Relaxed structures: F-43m BN(110) on I4/mmm Rb2HgO2(110)

9 cells of BN(110) on 2 of Rb2HgO2(110), with [1-10] along [1-1-1]; the film is strained by +3.5% and −4.0% in the plane and +0.4% along its normal. The learned potential PET-MAD placed the film on the substrate, for up to three pairs of terminations. DFT then relaxed up to 6 Å on each side of the interface, with the rest of the substrate held and the rest of the film rigid, and the same atoms of each slab alone.

The interface (99 B, 14 Hg, 99 N, 28 O and 28 Rb atoms), relaxed in r2SCAN+rVV10:
268
Lattice="2.8901 7.1313 0 -8.6702 7.1313 0 0 0 46.08" pbc="T T F"
Rb -2.894 2.426 6.503
Rb -0.002 4.703 6.507
Rb -5.784 9.557 6.503
Rb -2.891 11.834 6.507
O -0.006 1.966 6.579
O -2.892 5.162 6.58
Hg -2.891 7.129 6.567
Hg 2.889 7.129 6.567
O -2.897 9.097 6.579
O -5.782 12.293 6.58
Rb -0.003 2.396 9.438
Rb -2.892 4.737 9.438
O -5.781 5.163 9.37
O -0.001 5.163 9.37
Hg -5.782 7.131 9.374
Hg -0.002 7.131 9.374
O -5.789 9.1 9.365
O -0.009 9.1 9.365
Rb -2.894 9.527 9.438
Rb -5.782 11.868 9.438
Hg 0 0 12.315
O 0 1.984 12.315
Rb -2.89 2.386 12.315
Rb 0 4.745 12.315
O -2.89 5.147 12.315
Hg -2.89 7.131 12.315
O -2.89 9.115 12.315
Rb -5.78 9.518 12.315
Rb -2.89 11.876 12.315
O -5.78 12.279 12.315
Rb 0 2.386 15.205
Rb -2.89 4.745 15.205
O -5.78 5.147 15.205
O 0 5.147 15.205
Hg -5.78 7.131 15.205
Hg 0 7.131 15.205
O -5.78 9.115 15.205
O 0 9.115 15.205
Rb -2.89 9.518 15.205
Rb -5.78 11.876 15.205
Hg 0 0 18.095
O 0 1.984 18.095
Rb -2.89 2.386 18.095
Rb 0 4.745 18.095
O -2.89 5.147 18.095
Hg -2.89 7.131 18.095
O -2.89 9.115 18.095
Rb -5.78 9.518 18.095
Rb -2.89 11.876 18.095
O -5.78 12.279 18.095
Rb -0.017 2.427 20.942
Rb -2.879 4.785 20.948
Rb -2.918 9.504 20.917
O -5.811 5.105 20.977
O 0.012 5.194 20.995
Hg -5.78 7.074 21.043
Hg -0.035 7.158 21.042
Rb -5.815 11.846 20.951
O -5.719 9.042 21.114
O -0.116 9.127 21.063
O -0.109 2.054 23.646
O -2.958 5.475 23.564
Hg -0.064 0.082 23.665
O -5.753 12.368 23.664
Rb -2.885 2.665 23.9
Rb -5.881 4.878 23.922
Rb 0.078 4.771 23.972
Rb -5.894 9.598 24.003
Hg -2.819 7.199 24.428
O -2.698 9.051 25.256
B -3.317 9.216 26.532
N -4.532 8.314 26.748
N -3.538 10.746 26.737
N 0.046 0.377 26.771
N 1.018 2.76 26.771
N -2.179 4.318 26.767
N 1.955 5.136 26.781
N -5.444 5.941 26.757
N -1.207 6.692 26.752
N -0.229 9.073 26.771
B -2.052 2.865 27.021
B -5.329 4.483 26.99
B -1.106 5.248 27.019
B -4.368 6.88 26.969
B -0.132 7.627 27.009
B -7.535 8.43 27.003
B -6.57 10.817 27.02
B -5.616 13.181 26.996
B -0.79 0.825 28.027
B 0.179 3.204 28.03
N -4.327 3.987 28.01
B -3.057 4.798 27.999
N -0.136 4.768 28.049
B 1.133 5.577 28.035
B -6.269 6.381 28.018
N -3.358 6.375 27.998
N 0.834 7.144 28.047
B -2.094 7.205 27.995
N -6.573 7.95 28.049
B -5.279 8.749 27.996
N -2.393 8.731 28.003
B -1.146 9.53 27.984
N -5.596 10.328 28.039
B -4.315 11.121 27.998
N -4.648 12.706 28.042
N -1.085 2.396 28.052
N 0.007 0.433 29.343
N 0.974 2.809 29.343
B -5.129 4.391 29.347
N -2.246 4.395 29.334
N 1.936 5.183 29.346
N -5.455 5.98 29.332
B -4.164 6.777 29.341
N -1.278 6.771 29.331
N -4.487 8.353 29.328
B -3.187 9.138 29.294
N -0.311 9.152 29.333
N -3.521 10.733 29.329
B -1.917 2.811 29.359
B -0.959 5.193 29.358
B 0.008 7.569 29.356
B -7.37 8.354 29.356
B -6.402 10.728 29.355
B -5.446 13.109 29.354
B -0.784 0.828 30.613
N -1.112 2.41 30.613
B 0.18 3.205 30.613
N -4.323 3.995 30.613
B -3.031 4.79 30.613
N -0.149 4.787 30.613
B 1.143 5.582 30.613
B -6.243 6.374 30.613
N -3.36 6.372 30.613
B -2.068 7.167 30.613
N 0.814 7.164 30.613
N -6.571 7.956 30.613
N -2.397 8.749 30.613
B -5.279 8.752 30.613
B -1.105 9.544 30.613
N -5.608 10.334 30.613
B -4.316 11.129 30.613
N -4.644 12.711 30.613
N 0.012 0.429 31.895
B -1.907 2.809 31.895
N 0.975 2.806 31.895
B -5.119 4.393 31.895
N -2.236 4.391 31.895
B -0.944 5.186 31.895
N 1.938 5.183 31.895
N -5.447 5.975 31.895
B -4.155 6.771 31.895
N -1.273 6.768 31.895
B 0.019 7.563 31.895
B -7.367 8.355 31.895
N -4.484 8.353 31.895
B -3.192 9.148 31.895
N -0.309 9.145 31.895
B -6.403 10.732 31.895
N -3.521 10.73 31.895
B -5.44 13.109 31.895
B -0.784 0.828 33.176
N -1.112 2.41 33.176
B 0.18 3.205 33.176
N -4.323 3.995 33.176
B -3.031 4.79 33.176
N -0.149 4.787 33.176
B 1.143 5.582 33.176
B -6.243 6.374 33.176
N -3.36 6.372 33.176
B -2.068 7.167 33.176
N 0.814 7.164 33.176
N -6.571 7.956 33.176
N -2.397 8.749 33.176
B -5.279 8.752 33.176
B -1.105 9.544 33.176
N -5.608 10.334 33.176
B -4.316 11.129 33.176
N -4.644 12.711 33.176
N 0.012 0.429 34.458
B -1.907 2.809 34.458
N 0.975 2.806 34.458
B -5.119 4.393 34.458
N -2.236 4.391 34.458
B -0.944 5.186 34.458
N 1.938 5.183 34.458
N -5.447 5.975 34.458
B -4.155 6.771 34.458
N -1.273 6.768 34.458
B 0.019 7.563 34.458
B -7.367 8.355 34.458
N -4.484 8.353 34.458
B -3.192 9.148 34.458
N -0.309 9.145 34.458
B -6.403 10.732 34.458
N -3.521 10.73 34.458
B -5.44 13.109 34.458
B -0.784 0.828 35.74
N -1.112 2.41 35.74
B 0.18 3.205 35.74
N -4.323 3.995 35.74
B -3.031 4.79 35.74
N -0.149 4.787 35.74
B 1.143 5.582 35.74
B -6.243 6.374 35.74
N -3.36 6.372 35.74
B -2.068 7.167 35.74
N 0.814 7.164 35.74
N -6.571 7.956 35.74
N -2.397 8.749 35.74
B -5.279 8.752 35.74
B -1.105 9.544 35.74
N -5.608 10.334 35.74
B -4.316 11.129 35.74
N -4.644 12.711 35.74
N 0.01 0.429 37.013
B -1.91 2.811 36.996
N 0.974 2.806 37.013
B -5.121 4.395 36.996
N -2.238 4.391 37.013
B -0.947 5.188 36.996
N 1.937 5.183 37.013
N -5.449 5.976 37.013
B -4.158 6.772 36.996
N -1.274 6.768 37.013
B 0.017 7.565 36.996
B -7.369 8.357 36.996
N -4.485 8.353 37.013
B -3.195 9.15 36.996
N -0.311 9.145 37.013
B -6.406 10.734 36.996
N -3.522 10.73 37.013
B -5.442 13.111 36.996
B -0.788 0.829 38.338
N -1.098 2.399 38.319
B 0.175 3.206 38.338
N -4.309 3.984 38.319
B -3.036 4.79 38.338
N -0.135 4.776 38.319
B 1.139 5.583 38.338
B -6.247 6.375 38.338
N -3.346 6.361 38.319
B -2.073 7.167 38.338
N 0.829 7.153 38.319
N -6.557 7.946 38.319
N -2.383 8.738 38.319
B -5.284 8.752 38.338
B -1.109 9.544 38.338
N -5.594 10.323 38.319
B -4.32 11.129 38.338
N -4.63 12.7 38.319
B -2.085 2.892 39.355
B -5.296 4.477 39.355
B -1.121 5.269 39.355
B -4.333 6.854 39.355
B -0.158 7.646 39.355
B -7.544 8.438 39.355
B -3.369 9.231 39.355
B -6.58 10.816 39.355
B -5.617 13.193 39.355
N 0.049 0.38 39.58
N 1.012 2.757 39.58
N -2.199 4.342 39.58
N 1.975 5.134 39.58
N -5.41 5.926 39.58
N -1.236 6.719 39.58
N -4.447 8.304 39.58
N -0.272 9.096 39.58
N -3.483 10.681 39.58

The strained slab of F-43m BN(110) alone (99 B and 99 N atoms), relaxed in r2SCAN+rVV10:
198
Lattice="2.8901 7.1313 0 -8.6702 7.1313 0 0 0 25.92" pbc="T T F"
N 0.027 0.396 6.559
N 0.988 2.776 6.557
N -2.224 4.352 6.559
N 1.951 5.149 6.556
N -5.437 5.939 6.562
N -1.261 6.73 6.557
N -4.476 8.317 6.558
N -0.299 9.105 6.559
N -3.51 10.691 6.558
B -2.104 2.897 6.774
B -5.316 4.484 6.778
B -1.14 5.276 6.774
B -4.353 6.864 6.778
B -0.175 7.651 6.775
B -7.561 8.453 6.772
B -3.39 9.238 6.778
B -6.596 10.827 6.776
B -5.636 13.204 6.775
B -0.817 0.847 7.793
N -1.126 2.418 7.821
B 0.146 3.222 7.792
N -4.336 4.001 7.823
B -3.065 4.807 7.793
N -0.165 4.792 7.822
B 1.107 5.596 7.791
B -6.277 6.394 7.796
N -3.374 6.378 7.823
B -2.102 7.183 7.792
N 0.805 7.169 7.82
N -6.588 7.964 7.819
B -5.317 8.769 7.793
N -2.409 8.754 7.821
B -1.138 9.562 7.793
N -5.618 10.34 7.82
B -4.35 11.149 7.79
N -4.658 12.719 7.82
N -0.015 0.448 9.125
B -1.94 2.824 9.139
N 0.949 2.826 9.125
B -5.151 4.41 9.139
N -2.262 4.41 9.125
B -0.975 5.205 9.14
N 1.91 5.203 9.124
N -5.473 5.995 9.126
B -4.187 6.79 9.14
N -1.299 6.79 9.126
B -0.009 7.577 9.137
B -7.397 8.373 9.139
N -4.512 8.375 9.124
B -3.222 9.164 9.139
N -0.337 9.161 9.125
B -6.432 10.749 9.137
N -3.55 10.748 9.123
B -5.47 13.125 9.139
B -0.806 0.842 10.402
N -1.135 2.424 10.402
B 0.157 3.219 10.402
N -4.346 4.009 10.402
B -3.054 4.804 10.402
N -0.171 4.801 10.402
B 1.121 5.596 10.402
B -6.265 6.389 10.402
N -3.382 6.386 10.402
B -2.09 7.181 10.402
N 0.792 7.178 10.402
N -6.594 7.971 10.402
B -5.302 8.766 10.402
N -2.419 8.763 10.402
B -1.127 9.558 10.402
N -5.63 10.348 10.402
B -4.338 11.143 10.402
N -4.667 12.725 10.402
N -0.011 0.443 11.683
B -1.93 2.823 11.683
N 0.953 2.82 11.683
B -5.141 4.408 11.683
N -2.259 4.405 11.683
B -0.967 5.2 11.683
N 1.916 5.197 11.683
N -5.47 5.99 11.683
B -4.178 6.785 11.683
N -1.295 6.782 11.683
B -0.003 7.577 11.683
B -7.389 8.37 11.683
N -4.506 8.367 11.683
B -3.214 9.162 11.683
N -0.332 9.159 11.683
B -6.426 10.747 11.683
N -3.543 10.744 11.683
B -5.462 13.124 11.683
B -0.806 0.842 12.965
N -1.135 2.424 12.965
B 0.157 3.219 12.965
N -4.346 4.009 12.965
B -3.054 4.804 12.965
N -0.171 4.801 12.965
B 1.121 5.596 12.965
B -6.265 6.389 12.965
N -3.382 6.386 12.965
B -2.09 7.181 12.965
N 0.792 7.178 12.965
N -6.594 7.971 12.965
B -5.302 8.766 12.965
N -2.419 8.763 12.965
B -1.127 9.558 12.965
N -5.63 10.348 12.965
B -4.338 11.143 12.965
N -4.667 12.725 12.965
N -0.011 0.443 14.247
B -1.93 2.823 14.247
N 0.953 2.82 14.247
B -5.141 4.408 14.247
N -2.259 4.405 14.247
B -0.967 5.2 14.247
N 1.916 5.197 14.247
N -5.47 5.99 14.247
B -4.178 6.785 14.247
N -1.295 6.782 14.247
B -0.003 7.577 14.247
B -7.389 8.37 14.247
N -4.506 8.367 14.247
B -3.214 9.162 14.247
N -0.332 9.159 14.247
B -6.426 10.747 14.247
N -3.543 10.744 14.247
B -5.462 13.124 14.247
B -0.806 0.842 15.528
N -1.135 2.424 15.528
B 0.157 3.219 15.528
N -4.346 4.009 15.528
B -3.054 4.804 15.528
N -0.171 4.801 15.528
B 1.121 5.596 15.528
B -6.265 6.389 15.528
N -3.382 6.386 15.528
B -2.09 7.181 15.528
N 0.792 7.178 15.528
N -6.594 7.971 15.528
B -5.302 8.766 15.528
N -2.419 8.763 15.528
B -1.127 9.558 15.528
N -5.63 10.348 15.528
B -4.338 11.143 15.528
N -4.667 12.725 15.528
N -0.012 0.444 16.802
B -1.933 2.825 16.785
N 0.951 2.821 16.802
B -5.144 4.41 16.785
N -2.26 4.405 16.802
B -0.969 5.202 16.785
N 1.914 5.198 16.802
N -5.471 5.99 16.802
B -4.18 6.787 16.785
N -1.297 6.782 16.802
B -0.006 7.579 16.785
B -7.392 8.371 16.785
N -4.508 8.367 16.802
B -3.217 9.164 16.785
N -0.333 9.16 16.802
B -6.428 10.749 16.785
N -3.544 10.744 16.802
B -5.465 13.126 16.785
B -0.811 0.843 18.127
N -1.121 2.413 18.108
B 0.153 3.22 18.127
N -4.332 3.998 18.108
B -3.058 4.805 18.127
N -0.157 4.79 18.108
B 1.116 5.597 18.127
B -6.27 6.389 18.127
N -3.369 6.375 18.108
B -2.095 7.182 18.127
N 0.806 7.167 18.108
N -6.58 7.96 18.108
B -5.306 8.767 18.127
N -2.405 8.752 18.108
B -1.132 9.559 18.127
N -5.616 10.337 18.108
B -4.343 11.144 18.127
N -4.653 12.714 18.108
B -2.107 2.906 19.144
B -5.318 4.491 19.144
B -1.144 5.283 19.144
B -4.355 6.868 19.144
B -0.181 7.66 19.144
B -7.566 8.453 19.144
B -3.392 9.245 19.144
B -6.603 10.83 19.144
B -5.64 13.207 19.144
N 0.026 0.394 19.368
N 0.99 2.771 19.368
N -2.221 4.356 19.368
N 1.953 5.148 19.368
N -5.433 5.941 19.368
N -1.258 6.733 19.368
N -4.469 8.318 19.368
N -0.295 9.11 19.368
N -3.506 10.695 19.368
